Relaxed structures from a DFT study of an O vacancy near the interface of monoclinic HfO2(001) on amorphous SiO2

They can include metastable forms and reference structures, such as a clean host or a free molecule. Learned potentials proposed many of the starting structures, and made any amorphous part.

A reaction's end (HHf50O177Si39, charge +1), relaxed in r2SCAN:
267
Lattice="11.4649 0 0 0.1224 11.5557 0 0 0 26.6217" pbc="T T T"
O 0.533 4.089 0.045
O 10.489 1.846 0.096
O 2.882 8.653 0.088
O 7.936 8.854 0.113
O 3.448 11.328 0.102
O 1.179 6.741 0.206
O 6.128 4.17 0.294
O 2.774 2.301 0.508
O 9.646 5.301 0.542
O 0.589 9.317 0.508
O 7.453 0.269 0.607
Hf 5.683 11.414 0.659
O 5.464 7.019 0.752
Hf 3.552 6.788 0.93
Hf 9.995 9.027 0.966
Hf 0.776 2.243 1.212
Hf 7.741 4.509 1.223
Hf 9.122 0.8 1.388
Hf 4.708 3.198 1.372
Hf 2.403 10.103 1.55
Hf 0.13 5.593 1.574
O 3.595 4.911 1.749
Hf 6.817 8.013 1.673
O 1.187 0.323 1.78
O 8.297 2.704 1.799
O 5.838 9.749 1.89
O 10.631 7.367 2.004
O 5.46 1.457 2.359
O 10.125 10.704 2.398
O 0.905 3.783 2.538
O 7.741 6.179 2.458
O 3.284 8.362 2.57
O 10.807 1.759 2.737
O 8.609 8.684 2.724
O 6.286 4.037 2.815
O 1.66 6.284 2.833
O 3.833 10.969 2.815
O 3.529 2.861 3.226
O 10.325 5.129 3.238
O 8.131 0.569 3.274
O 1.234 9.743 3.274
O 5.883 7.599 3.496
Hf 0.207 0.012 3.647
Hf 7.135 2.305 3.665
Hf 2.611 4.63 3.688
Hf 9.494 6.981 3.699
Hf 4.83 9.363 3.755
Hf 3.967 1.071 4.024
Hf 10.851 3.364 4.143
Hf 1.767 7.945 4.122
Hf 8.663 10.318 4.084
Hf 6.314 5.704 4.155
O 1.929 0.797 4.418
O 8.846 3.042 4.508
O 4.314 5.404 4.472
O 6.648 10.052 4.463
O 11.222 7.573 4.571
O 5.859 1.332 5.031
O 10.538 10.56 5.049
O 1.297 3.647 5.099
O 8.218 5.935 5.114
O 3.638 8.264 5.165
O 11.138 1.477 5.342
O 6.594 3.804 5.381
O 2.054 6.089 5.424
O 8.943 8.396 5.377
O 4.38 10.731 5.399
O 3.586 2.071 5.9
O 1.36 8.988 5.934
O 8.273 11.32 5.923
O 10.488 4.387 5.965
O 5.952 6.611 6.044
Hf 1.582 1.752 6.277
Hf 8.476 4.056 6.34
Hf 10.845 8.632 6.338
Hf 6.289 10.972 6.302
Hf 3.922 6.371 6.362
Hf 9.9 0.422 6.703
Hf 5.313 2.78 6.685
Hf 0.759 5.075 6.779
Hf 7.708 7.338 6.762
Hf 3.096 9.662 6.754
O 8.956 2.235 7.145
O 4.361 4.562 7.146
O 6.714 9.123 7.098
O 2.144 11.462 7.056
O 11.293 6.868 7.242
O 6.186 1.079 7.651
O 1.641 3.371 7.711
O 10.867 10.286 7.652
O 8.57 5.657 7.77
O 3.994 7.958 7.772
O 0.088 1.299 7.952
O 7.007 3.631 7.997
O 4.794 10.514 8.044
O 2.424 5.939 8.055
O 9.321 8.204 8.051
O 8.786 0.062 8.523
O 4.25 2.471 8.513
O 1.994 9.309 8.528
O 11.14 4.716 8.628
O 6.651 7.018 8.67
Hf 7.898 1.862 8.901
Hf 5.68 8.768 8.905
Hf 1.073 11.127 8.875
Hf 3.299 4.25 8.974
Hf 10.215 6.518 9.071
Hf 4.666 0.694 9.249
Hf 0.151 2.905 9.368
Hf 7.096 5.189 9.43
Hf 9.365 9.831 9.365
Hf 2.475 7.569 9.458
O 2.713 0.245 9.67
O 7.307 9.566 9.785
O 9.625 2.425 9.871
O 5.088 4.902 9.878
O 0.519 7.112 9.927
O 11.237 10.139 10.195
O 6.535 0.782 10.266
O 2.017 3.2 10.3
O 8.945 5.365 10.404
O 4.441 7.868 10.415
O 0.468 0.996 10.545
O 7.309 3.263 10.532
H 5.138 10.226 10.6
O 2.849 5.639 10.655
O 9.673 7.912 10.74
O 4.304 1.661 11.05
O 2.097 8.824 11.146
O 8.976 10.957 11.153
O 11.243 3.866 11.26
Hf 2.313 1.204 11.532
O 6.705 6.121 11.544
Hf 9.208 3.615 11.591
Hf 4.719 5.864 11.676
Hf 0.098 8.226 11.735
Hf 7.115 10.451 11.662
Hf 6.128 2.168 11.807
Hf 10.77 11.537 11.84
Hf 3.846 9.395 11.919
Hf 1.542 4.59 12.037
O 3.072 11.119 12.29
Hf 8.417 7.003 12.409
O 7.562 8.757 12.425
O 5.011 3.847 12.508
O 1.458 6.848 12.588
O 11.005 9.828 12.705
O 9.654 1.65 12.808
O 2.532 2.883 12.839
O 7.227 0.662 12.894
O 7.611 3.062 13.045
O 3.992 7.687 13.036
O 5.462 10.504 13.038
O 0.741 0.628 13.13
O 9.353 4.922 13.098
O 10.489 7.05 13.185
O 3.282 5.364 13.3
O 4.765 1.572 13.586
Si 3.981 3.087 13.555
Si 2.697 6.85 13.625
Si 8.265 1.706 13.664
O 0.472 4.75 13.667
Si 10.587 5.559 13.961
Si 5.034 0.027 14.228
O 1.612 9.793 14.257
O 8.092 6.91 14.378
Si 0.859 11.27 14.461
O 10.807 11.035 15.034
O 3.858 3.467 15.071
O 2.28 7.375 15.096
O 3.941 10.971 15.055
O 8.207 1.67 15.282
O 6.143 0.234 15.368
Si 1.601 8.783 15.549
O 8.956 9.135 15.52
O 10.408 5.376 15.557
O 1.56 0.4 15.694
Si 8.244 7.678 15.776
O 11.512 8.65 15.945
Si 10.345 9.794 15.992
Si 6.886 1.372 16.236
Si 2.93 11.102 16.302
O 5.991 2.725 16.413
O 6.779 7.851 16.408
Si 4.599 3.571 16.494
O 4.776 5.154 16.744
O 2.444 9.588 16.689
O 9.073 6.943 16.987
Si 10.279 5.872 17.095
O 3.468 0.324 17.538
O 3.538 2.974 17.541
O 10.226 10.361 17.48
O 0.197 6.57 17.563
O 4.585 7.701 17.648
O 7.195 0.771 17.7
Si 6.093 8.313 17.781
Si 4.227 6.136 17.919
O 6.318 9.902 17.854
O 2.651 5.971 18.131
O 10.024 4.719 18.244
Si 3.096 1.673 18.376
O 1.518 1.654 18.683
Si 7.033 11.069 18.718
Si 1.238 6.371 18.779
Si 10.07 10.585 19.062
O 5.031 5.64 19.23
O 6.677 7.697 19.177
O 8.472 10.674 19.366
O 10.742 0.371 19.463
O 1.383 7.73 19.623
O 3.99 1.709 19.701
Si 10.734 4.393 19.702
O 0.676 5.197 19.736
Si 0.399 1.462 19.848
O 10.772 9.367 19.875
O 5.952 11.361 19.88
O 11.049 2.84 19.965
Si 6.176 6.428 20.047
O 7.425 5.464 20.333
Si 0.75 8.926 20.48
O 1.828 10.147 20.452
Si 4.835 0.772 20.701
O 9.828 4.854 20.964
O 1.199 1.019 21.21
O 5.861 1.703 21.517
O 5.481 6.818 21.47
Si 8.354 5.01 21.575
Si 2.206 11.25 21.595
O 3.814 11.546 21.579
O 5.233 4.189 21.968
O 0.555 8.489 22.035
O 7.763 3.59 22.157
Si 6.26 2.998 22.37
Si 5.04 5.693 22.549
O 8.311 6.177 22.726
O 1.713 10.615 23.028
O 3.545 5.824 23.085
Si 0.748 9.332 23.401
O 6.058 2.485 23.904
O 5.995 5.817 23.853
Si 7.386 6.587 24.009
O 10.775 9.802 23.954
O 10.126 0.698 24.322
O 7.111 8.153 24.266
O 11.25 2.981 24.406
O 1.693 4.714 24.351
Si 3.213 5.183 24.543
O 8.276 10.409 24.493
O 3.526 1.422 24.584
O 1.337 8.4 24.587
O 10.684 5.491 24.758
Si 9.806 10.763 24.794
Si 4.799 2.433 24.891
O 4.115 3.885 24.931
Si 0.325 4.363 25.055
Si 11.091 1.609 25.195
O 8.119 6.013 25.349
Si 7.271 9.411 25.288
O 1.121 1.062 25.675
O 3.458 6.231 25.694
O 5.937 10.197 25.71
Si 9.672 6.209 25.785
Si 2.756 1.091 25.974
O 10.129 7.72 26.008
Si 1.383 8.223 26.185
O 5.209 1.833 26.366
O 9.971 10.772 26.417

A reaction's end (HHf50O177Si39, charge +1), relaxed in r2SCAN:
267
Lattice="11.4649 0 0 0.1224 11.5557 0 0 0 26.6217" pbc="T T T"
O 0.528 4.099 0.043
O 10.485 1.856 0.091
O 2.879 8.662 0.084
O 7.934 8.862 0.114
O 3.444 11.337 0.097
O 1.179 6.749 0.207
O 6.121 4.182 0.29
O 2.77 2.312 0.505
O 9.642 5.312 0.542
O 0.585 9.326 0.505
O 7.449 0.278 0.605
Hf 5.678 11.425 0.659
O 5.466 7.03 0.751
Hf 3.553 6.799 0.924
Hf 9.992 9.037 0.966
Hf 0.771 2.255 1.208
Hf 7.733 4.523 1.221
Hf 9.118 0.812 1.384
Hf 4.703 3.211 1.368
Hf 2.4 10.113 1.545
Hf 0.126 5.604 1.573
O 3.591 4.925 1.748
Hf 6.815 8.024 1.676
O 1.182 0.332 1.773
O 8.289 2.716 1.79
O 5.838 9.761 1.893
O 10.627 7.38 2.006
O 5.456 1.47 2.353
O 10.12 10.716 2.396
O 0.902 3.794 2.536
O 7.738 6.192 2.462
O 3.281 8.372 2.568
O 10.803 1.772 2.731
O 8.607 8.696 2.728
O 6.281 4.055 2.811
O 1.653 6.294 2.835
O 3.832 10.98 2.806
O 3.528 2.876 3.225
O 10.321 5.143 3.235
O 8.129 0.583 3.272
O 1.23 9.753 3.27
O 5.879 7.61 3.5
Hf 0.205 0.023 3.638
Hf 7.132 2.321 3.659
Hf 2.609 4.644 3.689
Hf 9.487 6.993 3.703
Hf 4.824 9.374 3.753
Hf 3.966 1.082 4.016
Hf 10.849 3.378 4.138
Hf 1.762 7.954 4.121
Hf 8.659 10.332 4.083
Hf 6.307 5.718 4.162
O 1.926 0.808 4.408
O 8.841 3.071 4.493
O 4.311 5.423 4.475
O 6.648 10.054 4.466
O 11.215 7.581 4.573
O 5.854 1.35 5.018
O 10.537 10.572 5.047
O 1.295 3.656 5.098
O 8.21 5.956 5.12
O 3.634 8.272 5.165
O 11.135 1.487 5.331
O 6.587 3.819 5.369
O 2.049 6.101 5.424
O 8.936 8.41 5.391
O 4.377 10.74 5.392
O 3.582 2.075 5.894
O 1.352 8.995 5.929
O 8.27 11.339 5.921
O 10.486 4.414 5.954
O 5.95 6.623 6.069
Hf 1.581 1.756 6.268
Hf 8.47 4.109 6.316
Hf 10.841 8.631 6.342
Hf 6.285 10.971 6.302
Hf 3.917 6.385 6.373
Hf 9.905 0.428 6.685
Hf 5.308 2.787 6.674
Hf 0.76 5.082 6.779
Hf 7.687 7.385 6.799
Hf 3.091 9.664 6.751
O 2.137 11.466 7.046
O 8.977 2.269 7.103
O 4.356 4.566 7.135
O 6.714 9.158 7.138
O 11.291 6.873 7.249
O 6.183 1.088 7.635
O 10.856 10.297 7.649
O 1.638 3.371 7.708
O 8.565 5.683 7.782
O 3.993 7.975 7.784
O 0.081 1.303 7.943
O 7.014 3.665 7.972
O 2.423 5.938 8.045
O 4.771 10.516 8.028
O 9.33 8.218 8.066
O 8.795 0.094 8.526
O 4.242 2.474 8.501
O 1.978 9.314 8.517
O 11.142 4.713 8.631
O 6.69 7.073 8.749
Hf 7.942 1.935 8.821
Hf 1.046 11.122 8.863
Hf 3.296 4.248 8.965
Hf 5.63 8.808 9.003
Hf 10.21 6.514 9.076
Hf 4.585 0.667 9.21
Hf 0.171 2.9 9.361
Hf 7.081 5.218 9.444
Hf 9.375 9.842 9.371
Hf 2.467 7.571 9.458
O 2.663 0.294 9.638
O 9.636 2.453 9.835
O 7.309 9.716 9.754
H 7.079 11.359 9.765
O 5.086 4.889 9.855
O 0.516 7.09 9.931
O 6.601 0.668 10.147
O 11.24 10.123 10.199
O 2.032 3.166 10.3
O 8.943 5.342 10.433
O 4.418 7.741 10.4
O 7.293 3.187 10.505
O 0.44 0.981 10.556
O 2.828 5.597 10.648
O 9.671 7.885 10.748
O 4.363 1.603 11.029
O 2.122 8.798 11.127
O 8.958 10.903 11.19
O 11.252 3.84 11.266
Hf 2.297 1.184 11.536
O 6.71 6.04 11.535
Hf 9.224 3.573 11.584
Hf 4.705 5.885 11.652
Hf 0.128 8.194 11.735
Hf 6.122 2.17 11.824
Hf 7.073 10.311 11.789
Hf 3.92 9.395 11.891
Hf 10.756 11.487 11.851
Hf 1.556 4.565 12.039
O 3.084 11.104 12.246
Hf 8.454 6.891 12.397
O 7.53 8.615 12.447
O 5.026 3.805 12.513
O 1.481 6.83 12.6
O 11.025 9.783 12.713
O 9.637 1.619 12.793
O 2.546 2.856 12.834
O 7.196 0.639 12.877
O 7.607 3.039 13.046
O 4.046 7.636 12.998
O 0.739 0.614 13.138
O 9.379 4.859 13.11
O 5.433 10.449 13.134
O 10.507 6.99 13.174
O 3.299 5.336 13.292
O 4.759 1.553 13.594
Si 3.984 3.072 13.564
Si 2.74 6.84 13.615
Si 8.251 1.672 13.653
O 0.5 4.713 13.679
Si 10.612 5.512 13.972
Si 5.005 0.024 14.272
O 1.625 9.81 14.274
O 8.113 6.827 14.376
Si 0.847 11.267 14.479
O 10.786 11.006 15.021
O 3.859 3.452 15.079
O 2.333 7.391 15.082
O 3.893 11.036 15.102
O 8.206 1.64 15.27
O 6.133 0.227 15.393
Si 1.62 8.78 15.545
O 8.967 9.078 15.478
O 10.427 5.335 15.567
O 1.499 0.398 15.745
Si 8.252 7.626 15.757
O 11.526 8.619 15.923
Si 10.344 9.749 15.97
Si 6.891 1.368 16.242
Si 2.882 11.115 16.349
O 6.01 2.731 16.408
O 6.792 7.833 16.395
Si 4.614 3.572 16.495
O 4.782 5.156 16.733
O 2.43 9.585 16.711
O 9.077 6.907 16.982
Si 10.285 5.841 17.1
O 10.201 10.3 17.464
O 3.42 0.321 17.594
O 3.566 2.974 17.552
O 0.199 6.547 17.57
O 4.599 7.701 17.643
O 7.206 0.774 17.706
Si 6.113 8.303 17.77
O 6.346 9.892 17.849
Si 4.236 6.137 17.913
O 2.661 5.971 18.132
O 10.025 4.694 18.254
Si 3.095 1.697 18.405
O 1.518 1.729 18.705
Si 7.044 11.067 18.719
Si 1.242 6.347 18.785
Si 10.078 10.569 19.042
O 5.043 5.633 19.219
O 6.693 7.686 19.168
O 10.771 0.356 19.4
O 8.485 10.682 19.37
O 1.371 7.7 19.639
O 3.995 1.728 19.726
Si 10.733 4.374 19.715
O 0.689 5.156 19.729
Si 0.392 1.461 19.846
O 10.778 9.364 19.873
O 5.952 11.362 19.87
O 11.011 2.817 20
Si 6.185 6.421 20.04
O 7.432 5.457 20.334
Si 0.75 8.91 20.483
O 1.839 10.121 20.452
Si 4.841 0.77 20.705
O 9.837 4.866 20.973
O 1.189 0.992 21.2
O 5.873 1.692 21.526
O 5.483 6.812 21.46
Si 8.36 5.012 21.58
Si 2.209 11.233 21.588
O 3.816 11.538 21.574
O 5.238 4.184 21.965
O 0.544 8.484 22.039
O 7.769 3.591 22.162
Si 6.266 2.996 22.371
Si 5.042 5.69 22.541
O 8.311 6.183 22.728
O 1.717 10.607 23.026
O 3.547 5.823 23.077
Si 0.743 9.332 23.401
O 5.994 5.82 23.847
O 6.06 2.49 23.908
Si 7.383 6.593 24.009
O 10.774 9.811 23.955
O 10.122 0.707 24.318
O 7.107 8.159 24.267
O 11.246 2.992 24.402
O 1.691 4.724 24.351
Si 3.212 5.191 24.538
O 8.274 10.414 24.492
O 3.525 1.431 24.581
O 1.331 8.399 24.587
O 10.681 5.501 24.757
Si 9.803 10.771 24.793
Si 4.798 2.441 24.89
O 4.114 3.893 24.928
Si 0.322 4.373 25.053
Si 11.087 1.619 25.191
O 8.116 6.021 25.349
Si 7.268 9.417 25.289
O 1.118 1.072 25.669
O 3.459 6.242 25.687
O 5.934 10.204 25.711
Si 9.669 6.219 25.785
Si 2.752 1.101 25.97
O 10.127 7.73 26.008
Si 1.379 8.23 26.185
O 5.205 1.842 26.365
O 9.968 10.782 26.416

A reaction's end (HHf50O177Si39, charge +1), relaxed in HSE06:
267
Lattice="11.4649 0 0 0.1224 11.5557 0 0 0 26.6217" pbc="T T T"
O 10.498 1.841 0.102
O 0.529 4.09 0.05
O 2.883 8.655 0.091
O 7.943 8.851 0.105
O 3.456 11.334 0.109
O 1.191 6.747 0.219
O 6.141 4.161 0.308
O 2.782 2.307 0.515
O 9.637 5.303 0.534
O 0.593 9.316 0.512
O 7.461 0.277 0.607
Hf 5.698 11.416 0.65
O 5.464 7.028 0.753
Hf 3.554 6.793 0.929
Hf 10.001 9.026 0.963
Hf 0.784 2.244 1.215
Hf 7.745 4.505 1.238
Hf 9.126 0.804 1.395
Hf 4.712 3.202 1.381
Hf 0.127 5.597 1.577
Hf 2.405 10.106 1.555
Hf 6.816 8.019 1.67
O 1.196 0.326 1.788
O 8.305 2.703 1.813
O 3.606 4.919 1.762
O 5.838 9.755 1.889
O 10.629 7.366 2.009
O 5.46 1.463 2.363
O 10.124 10.707 2.4
O 0.902 3.788 2.54
O 7.738 6.184 2.461
O 3.279 8.365 2.572
O 10.819 1.759 2.738
O 8.613 8.684 2.72
O 6.298 4.036 2.824
O 1.657 6.28 2.839
O 3.833 10.965 2.826
O 3.529 2.863 3.223
O 10.321 5.128 3.232
O 8.135 0.569 3.274
O 1.236 9.746 3.273
O 5.882 7.6 3.487
Hf 0.211 0.011 3.647
Hf 7.139 2.301 3.668
Hf 2.612 4.631 3.687
Hf 9.494 6.98 3.698
Hf 4.831 9.362 3.754
Hf 3.964 1.073 4.027
Hf 10.85 3.365 4.146
Hf 1.763 7.945 4.125
Hf 8.662 10.317 4.086
Hf 6.311 5.707 4.159
O 1.929 0.801 4.423
O 8.848 3.042 4.514
O 4.315 5.403 4.48
O 6.649 10.051 4.467
O 11.221 7.575 4.574
O 5.855 1.337 5.033
O 10.534 10.566 5.05
O 1.292 3.651 5.101
O 8.212 5.942 5.115
O 3.632 8.269 5.165
O 11.143 1.477 5.341
O 6.6 3.804 5.382
O 2.059 6.089 5.424
O 8.948 8.396 5.375
O 4.387 10.728 5.402
O 3.587 2.076 5.896
O 1.36 8.989 5.932
O 8.273 11.324 5.918
O 10.488 4.393 5.958
O 5.951 6.62 6.038
Hf 1.585 1.758 6.275
Hf 8.48 4.06 6.337
Hf 10.848 8.636 6.337
Hf 6.292 10.977 6.299
Hf 3.924 6.376 6.359
Hf 9.899 0.428 6.704
Hf 5.311 2.788 6.686
Hf 0.757 5.081 6.78
Hf 7.707 7.344 6.763
Hf 3.094 9.668 6.755
O 8.956 2.238 7.148
O 6.717 9.13 7.102
O 2.142 11.465 7.056
O 4.363 4.568 7.15
O 11.292 6.872 7.244
O 10.862 10.291 7.65
O 6.18 1.085 7.651
O 1.638 3.377 7.712
O 8.563 5.664 7.766
O 3.989 7.965 7.771
O 0.091 1.301 7.949
O 7.012 3.632 7.993
O 4.797 10.517 8.043
O 2.428 5.941 8.052
O 9.324 8.206 8.051
O 8.783 0.064 8.517
O 4.25 2.477 8.506
O 1.996 9.315 8.527
O 11.139 4.719 8.619
O 6.649 7.021 8.661
Hf 7.896 1.863 8.896
Hf 5.68 8.769 8.899
Hf 1.072 11.131 8.87
Hf 3.3 4.252 8.97
Hf 10.215 6.517 9.067
Hf 4.662 0.7 9.244
Hf 0.148 2.909 9.367
Hf 7.093 5.192 9.425
Hf 9.358 9.836 9.365
Hf 2.469 7.573 9.458
O 2.71 0.261 9.662
O 7.3 9.571 9.79
O 9.624 2.426 9.869
O 5.087 4.908 9.877
O 0.516 7.112 9.931
O 11.228 10.153 10.188
O 6.528 0.791 10.266
O 2.01 3.211 10.3
O 8.94 5.362 10.39
O 4.433 7.884 10.41
O 0.471 1.001 10.546
O 7.312 3.264 10.523
H 5.133 10.232 10.604
O 2.853 5.643 10.652
O 9.676 7.907 10.743
O 4.301 1.673 11.039
O 2.093 8.813 11.146
O 11.238 3.873 11.247
O 8.975 10.954 11.152
Hf 2.319 1.21 11.525
O 6.704 6.128 11.536
Hf 9.208 3.617 11.579
Hf 4.72 5.868 11.67
Hf 0.095 8.219 11.736
Hf 7.116 10.453 11.665
Hf 6.123 2.177 11.803
Hf 10.772 11.535 11.836
Hf 3.837 9.394 11.92
Hf 1.537 4.593 12.032
O 3.066 11.118 12.268
Hf 8.41 7.008 12.42
O 7.554 8.76 12.428
O 5.012 3.858 12.505
O 1.454 6.837 12.59
O 11.017 9.829 12.698
O 9.646 1.645 12.804
O 2.534 2.888 12.835
O 7.217 0.67 12.891
O 7.615 3.062 13.03
O 3.989 7.67 13.021
O 5.454 10.514 13.036
O 0.733 0.618 13.134
O 9.339 4.934 13.083
O 10.484 7.047 13.19
O 3.276 5.353 13.295
Si 3.98 3.106 13.549
O 4.766 1.59 13.568
Si 2.698 6.84 13.619
Si 8.26 1.709 13.656
O 0.455 4.743 13.652
Si 10.575 5.551 13.953
Si 5.032 0.048 14.215
O 1.616 9.787 14.256
O 8.086 6.908 14.386
Si 0.845 11.252 14.459
O 3.927 11.023 15.038
O 10.801 11.005 15.04
O 3.874 3.471 15.068
O 2.294 7.377 15.085
O 8.198 1.681 15.273
O 6.135 0.253 15.358
O 10.399 5.348 15.546
Si 1.624 8.784 15.548
O 8.982 9.095 15.557
O 1.532 0.383 15.699
Si 8.248 7.651 15.794
O 11.547 8.65 15.974
Si 10.363 9.773 16.015
Si 6.884 1.38 16.233
Si 2.923 11.112 16.291
O 5.994 2.732 16.426
O 6.789 7.847 16.427
Si 4.6 3.572 16.498
O 2.483 9.586 16.67
O 4.765 5.152 16.755
O 9.06 6.884 16.992
Si 10.273 5.825 17.088
O 3.445 0.329 17.534
O 3.536 2.969 17.535
O 10.242 10.345 17.499
O 0.187 6.527 17.553
O 7.194 0.764 17.687
O 4.589 7.696 17.654
Si 6.095 8.308 17.794
Si 4.219 6.137 17.928
O 6.321 9.895 17.87
O 2.645 5.982 18.144
O 10.03 4.67 18.235
Si 3.088 1.675 18.375
O 1.514 1.667 18.691
Si 7.036 11.073 18.716
Si 1.22 6.357 18.778
Si 10.071 10.588 19.074
O 5.02 5.639 19.235
O 6.671 7.691 19.188
O 8.474 10.687 19.364
O 10.744 0.375 19.461
O 1.335 7.718 19.617
O 3.984 1.702 19.695
Si 10.73 4.372 19.702
O 0.666 5.183 19.735
Si 0.402 1.455 19.855
O 10.759 9.381 19.909
O 5.961 11.374 19.877
O 11.054 2.829 19.994
Si 6.165 6.423 20.051
O 7.407 5.452 20.329
Si 0.735 8.914 20.491
O 1.829 10.118 20.456
Si 4.831 0.77 20.695
O 9.811 4.844 20.947
O 1.204 0.992 21.205
O 5.843 1.708 21.518
O 5.469 6.816 21.469
Si 8.343 5.002 21.564
Si 2.211 11.226 21.589
O 3.816 11.53 21.565
O 5.234 4.192 21.983
O 0.553 8.475 22.044
O 7.756 3.585 22.153
Si 6.255 2.996 22.371
Si 5.038 5.697 22.554
O 8.307 6.176 22.705
O 1.725 10.597 23.023
O 3.545 5.822 23.092
Si 0.753 9.324 23.403
O 5.999 5.839 23.848
O 6.057 2.476 23.903
Si 7.395 6.599 23.99
O 10.785 9.806 23.953
O 10.144 0.697 24.329
O 7.128 8.165 24.25
O 11.249 2.981 24.415
O 1.701 4.697 24.358
Si 3.216 5.177 24.547
O 8.29 10.411 24.488
O 3.529 1.426 24.591
O 1.337 8.401 24.595
O 10.699 5.492 24.762
Si 9.816 10.764 24.794
Si 4.802 2.433 24.892
O 4.126 3.886 24.928
Si 0.331 4.36 25.061
Si 11.1 1.611 25.205
O 8.136 6.026 25.32
Si 7.284 9.413 25.281
O 1.133 1.078 25.69
O 3.454 6.22 25.7
O 5.954 10.198 25.705
Si 9.678 6.209 25.779
Si 2.769 1.099 25.985
O 10.142 7.713 26.018
Si 1.385 8.223 26.191
O 5.204 1.834 26.367
O 9.976 10.766 26.415
